Relaxed structures: Ia-3 La2O3(110) on P-4m2 AlInP2(112) [zincblende (110)]

1 cell of La2O3(110) on 2 of AlInP2(112), with [1-1-1] along [20-1]; the film is strained by +0.1% and −0.2% in the plane and +0.1% along its normal. The learned potential PET-MAD placed the film on the substrate, for up to three pairs of terminations. DFT then relaxed up to 6 Å on each side of the interface, with the rest of the substrate held and the rest of the film rigid, and the same atoms of each slab alone.

The strained slab of Ia-3 La2O3(110) alone (40 La and 60 O atoms), relaxed in r2SCAN+rVV10:
100
Lattice="5.6563 8.0216 0 -5.6563 8.0216 0 0 0 32" pbc="T T F"
La -3.489 5.758 6.86
O 0.511 8.055 6.888
O -2.209 3.809 7.029
O 1.228 4.209 6.96
La -3.801 10.07 7.081
La 1.836 10.071 7.058
O -4.503 7.858 7.169
O 0.605 12.279 7.234
La 2.11 6.383 7.255
O 3.367 8.432 7.351
La -0.619 4.261 8.637
O -2.115 10.027 8.595
O -2.233 6.196 8.724
O 3.833 5.919 8.884
La 5.034 8.006 8.879
La -0.66 8.082 8.918
O 0.561 2.154 8.974
O 0.822 6.194 9.213
O 0.91 9.937 9.193
La -0.663 11.886 9.192
O -1.742 3.957 10.794
O 3.461 8.275 10.819
La -3.473 9.828 10.763
O -4.816 7.765 10.912
La -3.133 6.05 10.967
La 2.516 6.082 10.971
O 0.819 12.392 11.036
O -1.803 8.17 11.106
O -2.233 11.863 11.131
La 2.215 10.297 11.184
O 0.817 5.995 12.664
La 5.028 8.289 12.738
O 0.946 2.208 12.756
O 0.518 9.929 12.875
La -0.634 4.053 12.966
La -0.635 12.078 12.966
O 3.866 6.205 13.056
O -2.213 5.9 13.177
La -0.639 7.839 13.194
O 3.57 10.138 13.266
La 2.189 5.834 14.744
O -5.142 7.972 14.832
O 0.944 12.287 14.816
O -2.083 11.781 14.903
O -2.088 8.366 15.041
La -3.78 10.077 14.974
La 1.873 10.074 14.971
O 0.516 4.142 15.117
O 0.943 7.855 15.128
La -3.459 6.286 15.202
O 3.569 9.997 16.68
La -0.631 12.305 16.749
O 3.439 6.215 16.769
O -1.789 5.914 16.892
La -0.635 8.059 16.979
La 5.024 8.065 16.98
O 0.512 10.21 17.068
O 0.95 1.894 17.188
La -0.638 3.822 17.208
O 0.819 14.153 17.277
O -2.213 8.274 18.829
La 2.189 9.842 18.755
O -1.783 11.991 18.843
O 0.818 7.762 18.917
La -3.142 6.053 18.986
La 2.515 6.053 18.985
O -2.211 3.84 19.142
O 0.817 4.352 19.054
O 3.868 8.156 19.127
La -3.459 10.296 19.214
O 0.811 14.035 20.672
La -0.629 8.291 20.756
O 0.94 10.225 20.755
O 0.522 1.903 20.915
La -0.614 4.062 20.965
O -1.769 6.206 21.044
La -0.638 12.063 20.967
O 3.449 5.902 21.204
La 5.03 7.833 21.169
O -2.103 10.143 21.269
La -3.417 5.845 22.753
O 0.577 7.967 22.826
O -2.071 3.788 22.867
O 0.93 4.276 22.868
La 1.941 10.062 22.962
O 3.64 8.329 23.138
La -3.773 10.095 23.062
O 0.539 12.12 23.099
O -4.743 7.851 23.187
La 2.284 6.215 23.347
O -1.941 10.135 24.518
O -2.111 6.3 24.591
La -0.602 4.363 24.68
O -1.474 13.921 24.844
O 0.191 2.161 24.924
La -0.545 8.039 24.852
La 5.079 8.072 24.867
O 0.77 6.158 25.13
O 0.951 9.968 25.063
La -0.523 11.759 25.076

The interface (18 Al, 18 In, 40 La, 60 O and 36 P atoms), relaxed in r2SCAN+rVV10:
172
Lattice="5.6563 8.0216 0 -5.6563 8.0216 0 0 0 50.4" pbc="T T F"
P -1.476 5.844 6.986
P -1.476 13.866 6.986
P -1.676 10.062 7.148
P 3.98 10.062 7.148
Al -0.423 3.911 7.711
In -0.392 7.989 7.665
In 5.264 7.989 7.665
Al -0.423 11.933 7.711
P 1.394 3.85 9.187
In -2.831 5.938 9.161
In 2.826 5.938 9.161
Al -2.841 9.967 9.209
Al 2.815 9.967 9.209
P 1.394 11.872 9.187
P -4.234 8.043 9.38
P 1.422 8.043 9.38
P -1.431 9.877 11.163
P 4.225 9.877 11.163
In -0.025 3.963 11.305
P -1.457 6.053 11.332
P 4.2 6.053 11.332
Al -0.015 7.956 11.296
In -0.025 11.985 11.305
Al -0.015 15.978 11.296
P -4.242 7.875 13.187
P 1.414 7.875 13.187
Al -2.828 5.96 13.277
Al 2.828 5.96 13.277
In -2.828 9.971 13.277
In 2.828 9.971 13.277
P 1.414 4.045 13.367
P 1.414 12.067 13.367
P -1.414 5.881 15.192
P -1.414 13.903 15.192
Al 0 3.966 15.282
In 0 7.977 15.282
Al 0 11.988 15.282
In 0 15.998 15.282
P -1.414 2.051 15.372
P -1.414 10.073 15.372
P 1.414 3.887 17.198
P 1.414 11.908 17.198
In -2.828 5.983 17.288
In 2.828 5.983 17.288
Al -2.828 9.993 17.288
Al 2.828 9.993 17.288
P -4.242 8.079 17.377
P 1.414 8.079 17.377
P -1.431 9.911 19.214
P 4.238 9.895 19.188
In 0.004 3.956 19.305
Al -0.025 7.997 19.252
In 0.016 11.996 19.326
Al 0.022 16.009 19.313
P -1.415 6.059 19.381
P 4.256 6.076 19.36
P 1.446 7.949 21.136
Al 2.787 5.967 21.224
Al -2.817 5.943 21.315
P -4.231 7.87 21.257
In -2.836 10.003 21.331
In 2.863 10.081 21.298
P 1.401 4.062 21.406
P 1.35 12.117 21.495
In -0.406 7.968 22.796
In 5.37 7.916 23.149
P 3.9 5.912 23.243
P -1.489 5.823 23.294
Al -0.279 12.159 23.322
P -1.382 2.102 23.36
Al 0.002 3.961 23.366
P -1.421 10.098 23.499
O 0.849 3.955 24.923
O 0.435 12.254 24.926
O -5.093 7.888 25.088
La 1.895 10.293 25.216
La -3.629 6.033 25.518
La 1.815 6.129 25.478
La -3.723 9.763 25.621
O 2.655 8.215 25.844
O -2.439 7.877 26.018
O -2.646 3.935 26.203
La 4.667 7.837 27.044
O 3.262 5.715 27.205
O 0.257 6.213 27.22
O 0.666 10.063 27.218
La -0.626 12.071 27.322
O 0.323 1.827 27.425
La -0.658 4.008 27.36
O -2.347 10.421 27.472
O 0.652 14.142 27.516
La -0.937 8.316 27.642
O -2.27 3.984 29.136
O 3.51 8.194 29.136
La 1.889 6.274 29.161
O -2.622 7.915 29.334
La 1.925 10.079 29.331
O 0.738 4.174 29.438
La -3.779 10.046 29.384
La -3.776 5.82 29.603
O 0.296 11.908 29.551
O 0.486 8.121 29.69
La -0.937 3.814 31.153
O 3.036 5.963 31.241
O -2.19 10.268 31.227
O 0.435 1.734 31.314
La -1.261 8.046 31.384
La 4.394 8.047 31.382
O -2.193 5.834 31.54
O 3.041 10.149 31.525
O 0.436 14.367 31.452
La -0.945 12.29 31.611
O 0.435 7.989 33.088
O 0.307 4.202 33.18
La -3.776 10.282 33.162
O 0.735 11.923 33.299
La -3.769 6.05 33.39
La 1.887 6.046 33.389
O -2.613 8.199 33.479
O 3.466 7.893 33.601
La 1.892 9.832 33.618
O -2.317 12.131 33.69
La -0.936 7.827 35.168
O 0.309 14.281 35.24
O 0.738 1.944 35.256
O -2.321 5.753 35.327
La -0.623 4.049 35.398
La -0.62 12.068 35.395
O 0.736 6.136 35.54
O 3.341 10.36 35.465
La 4.711 8.28 35.625
O 0.31 9.849 35.552
O -2.316 11.991 37.103
La -3.773 6.277 37.173
O -2.187 8.209 37.193
O 3.042 7.908 37.316
La -3.771 10.059 37.404
La 1.887 10.053 37.403
O 0.74 12.204 37.491
O 0.303 3.887 37.611
La 1.891 5.816 37.632
O -5.222 8.125 37.701
O -2.597 5.94 39.248
O 3.488 10.272 39.232
La -0.96 11.841 39.174
O 0.433 9.743 39.314
O 0.418 6.343 39.441
La 4.403 8.028 39.386
La -1.257 8.056 39.383
O 3.449 5.837 39.548
La -0.93 4.275 39.583
O -2.651 10.149 39.56
O -5.226 7.916 41.127
O 0.345 12.191 41.142
La 1.914 10.237 41.161
O 0.687 3.94 41.374
La -3.741 6.026 41.424
La 1.873 6.117 41.47
O 3.093 8.2 41.471
O -2.171 7.913 41.617
La -3.783 9.854 41.697
O -2.282 4.079 41.779
O 3.511 5.681 42.997
La 4.807 7.724 43.096
O 0.646 9.846 43.09
O 0.093 6.254 43.207
La -0.604 4.034 43.29
O -2.225 10.3 43.313
La -0.606 12.06 43.255
O 0.016 1.881 43.399
O 0.746 14.075 43.446
La -0.926 8.345 43.498

The strained slab of Ia-3 La2O3(110) alone (40 La and 60 O atoms), relaxed in r2SCAN+rVV10:
100
Lattice="5.6563 8.0216 0 -5.6563 8.0216 0 0 0 32" pbc="T T F"
O -5.166 7.93 6.825
La 1.796 10.363 6.914
O 0.306 12.151 6.883
O 1.069 3.915 7.073
La -3.857 6.049 7.107
La 1.827 6.037 7.126
O 2.735 8.216 7.183
La -3.809 9.731 7.287
O -2.314 7.806 7.386
O -2.473 3.967 7.467
La 4.635 7.859 8.632
O 0.324 6.243 8.802
La -0.613 4.008 8.922
O 3.271 5.769 8.85
O 0.71 10 8.873
La -0.678 12.051 9
O 0.315 1.798 9.104
O -2.335 10.307 9.112
O 0.68 14.14 9.143
La -0.987 8.262 9.228
O -2.304 3.957 10.716
La 1.88 6.276 10.8
O 3.465 8.196 10.787
O -2.633 7.887 10.941
La -3.791 10.031 11.018
La 1.893 10.055 11.016
O 0.735 4.171 11.076
La -3.782 5.795 11.235
O 0.299 11.892 11.226
O 0.44 8.086 11.312
La -0.945 3.803 12.782
O 0.427 1.723 12.944
O 3.028 5.952 12.871
O -2.198 10.257 12.857
La -1.269 8.035 13.014
La 4.386 8.036 13.012
O 0.428 14.356 13.082
O -2.2 5.822 13.169
O 3.034 10.138 13.155
La -0.953 12.278 13.241
O 0.428 7.978 14.718
O 0.299 4.19 14.81
La -3.783 10.271 14.792
O 0.727 11.911 14.929
La -3.777 6.038 15.019
La 1.879 6.035 15.019
O -2.621 8.188 15.109
O 3.458 7.882 15.231
La 1.884 9.821 15.248
O -2.325 12.12 15.319
La -0.944 7.816 16.798
O 0.73 1.933 16.886
O 0.301 14.269 16.87
La -0.631 4.037 17.028
O -2.328 5.742 16.956
La -0.628 12.057 17.025
O 3.333 10.348 17.094
O 0.729 6.124 17.17
O 0.302 9.837 17.182
La 4.703 8.268 17.255
O -2.324 11.98 18.733
La -3.781 6.266 18.802
O -2.195 8.197 18.822
O 3.034 7.897 18.946
La -3.779 10.047 19.034
La 1.879 10.042 19.033
O 0.733 12.193 19.121
O 0.295 3.876 19.241
La 1.883 5.805 19.262
O -5.23 8.114 19.331
La -0.968 11.829 20.804
O -2.605 5.928 20.878
O 0.425 9.732 20.944
O 3.48 10.26 20.862
La -1.265 8.045 21.013
La 4.395 8.017 21.016
O 0.41 6.331 21.07
La -0.938 4.264 21.213
O 3.442 5.825 21.178
O -2.659 10.138 21.19
O -5.233 7.905 22.757
La 1.906 10.226 22.791
O 0.337 12.179 22.772
O 0.679 3.929 23.004
La -3.749 6.015 23.054
La 1.865 6.106 23.1
O 3.085 8.188 23.101
O -2.179 7.902 23.247
La -3.791 9.843 23.326
O -2.29 4.068 23.409
O 3.503 5.67 24.627
La 4.799 7.713 24.726
O 0.638 9.835 24.72
O 0.086 6.243 24.837
La -0.612 4.023 24.92
O -2.233 10.289 24.943
La -0.614 12.049 24.885
O 0.008 1.87 25.028
La -0.934 8.334 25.128
O 0.738 14.063 25.076
